Relaxed surfaces of SiZr2SSe (P4/nmm)

Miller indices refer to the conventional cell with roughly a = 3.6 Å, c = 14.0 Å. A slab's termination, or an adsorbate's site, needn't be the most stable one. Unless it was free, the lattice is the bulk crystal's, which may come from another functional.

A (001) slab (2 S, 2 Se, 2 Si and 4 Zr atoms), relaxed in RPBE with the first 6 atoms held:
10
Lattice="3.6174 0 0 0 3.6174 0 0 0 27.3453" pbc="T T F"
Se 2.713 2.713 6.265
Zr 0.904 0.904 7.424
Si 2.713 0.904 9.588
Si 0.904 2.713 9.588
Zr 2.713 2.713 11.727
Se 0.904 0.904 12.926
S 2.713 2.713 15.456
Zr 0.904 0.904 15.945
Zr 2.713 2.713 18.023
S 0.904 0.904 18.704

A (001) slab with H added as an adsorbate (1 H, 4 S, 4 Se, 4 Si and 8 Zr atoms), relaxed in RPBE with the first 12 atoms held:
21
Lattice="3.6174 3.6174 0 -3.6174 3.6174 0 0 0 27.3453" pbc="T T F"
Se -0.904 2.713 6.265
Se 2.713 2.713 6.265
Zr 0.904 0.904 7.424
Zr 0.904 4.522 7.424
Si -0.904 0.904 9.588
Si -2.713 2.713 9.588
Si 0.904 2.713 9.588
Si -0.904 4.522 9.588
Zr -0.904 2.713 11.727
Zr 2.713 2.713 11.727
Se 0.904 0.904 12.926
Se 0.904 4.522 12.926
S -0.904 2.713 15.396
S 2.713 2.713 15.402
Zr 0.904 0.904 15.973
Zr 0.904 4.522 15.973
Zr -0.904 2.713 18.025
Zr 2.713 2.713 18.252
S 0.904 0.904 18.713
S 0.904 4.522 18.713
H 2.713 2.713 20.12

A (001) slab with H added as an adsorbate (1 H, 4 S, 4 Se, 4 Si and 8 Zr atoms), relaxed in RPBE with the first 12 atoms held:
21
Lattice="3.6174 3.6174 0 -3.6174 3.6174 0 0 0 27.3453" pbc="T T F"
S 0.904 0.904 6.094
S 0.904 4.522 6.094
Zr -0.904 2.713 6.772
Zr 2.713 2.713 6.772
Zr 0.904 0.904 8.853
Zr 0.904 4.522 8.853
S -0.904 2.713 9.332
S 2.713 2.713 9.332
Se 0.904 0.904 11.919
Se 0.904 4.522 11.919
Zr -0.904 2.713 13.119
Zr 2.713 2.713 13.119
Si -0.904 0.904 15.129
Si -2.713 2.713 15.266
Si 0.904 2.713 15.266
Si -0.904 4.522 15.269
H -0.904 0.904 16.733
Zr -2.669 4.522 17.448
Zr 0.86 4.522 17.448
Se -0.904 2.724 18.682
Se -0.904 6.319 18.682

A (001) slab with CO added as an adsorbate (1 C, 1 O, 4 S, 4 Se, 4 Si and 8 Zr atoms), relaxed in RPBE with the first 12 atoms held:
22
Lattice="3.6174 3.6174 0 -3.6174 3.6174 0 0 0 27.3453" pbc="T T F"
Se -0.904 2.713 6.265
Se 2.713 2.713 6.265
Zr 0.904 0.904 7.424
Zr 0.904 4.522 7.424
Si -0.904 0.904 9.588
Si -2.713 2.713 9.588
Si 0.904 2.713 9.588
Si -0.904 4.522 9.588
Zr -0.904 2.713 11.727
Zr 2.713 2.713 11.727
Se 0.904 0.904 12.926
Se 0.904 4.522 12.926
S -0.907 2.715 15.428
S 2.711 2.715 15.416
Zr 0.902 0.907 16.001
Zr 0.902 4.523 16.001
Zr -0.907 2.717 18.026
Zr 2.711 2.717 18.166
S 0.902 0.908 18.69
S 0.901 4.526 18.69
C 2.706 2.72 20.455
O 2.705 2.722 21.609

A (001) slab with CO added as an adsorbate (1 C, 1 O, 4 S, 4 Se, 4 Si and 8 Zr atoms), relaxed in RPBE with the first 12 atoms held:
22
Lattice="3.6174 3.6174 0 -3.6174 3.6174 0 0 0 27.3453" pbc="T T F"
S 0.904 0.904 6.094
S 0.904 4.522 6.094
Zr -0.904 2.713 6.772
Zr 2.713 2.713 6.772
Zr 0.904 0.904 8.853
Zr 0.904 4.522 8.853
S -0.904 2.713 9.332
S 2.713 2.713 9.332
Se 0.904 0.904 11.919
Se 0.904 4.522 11.919
Zr -0.904 2.713 13.119
Zr 2.713 2.713 13.119
Si 0.904 2.719 15.262
Si -0.901 4.523 15.262
Si 2.709 4.523 15.262
Si 0.904 6.328 15.262
Zr 0.904 4.524 17.423
Zr 0.903 0.908 17.462
Se -0.905 2.716 18.575
Se 2.712 2.716 18.575
C 0.901 0.912 19.907
O 0.899 0.914 21.054
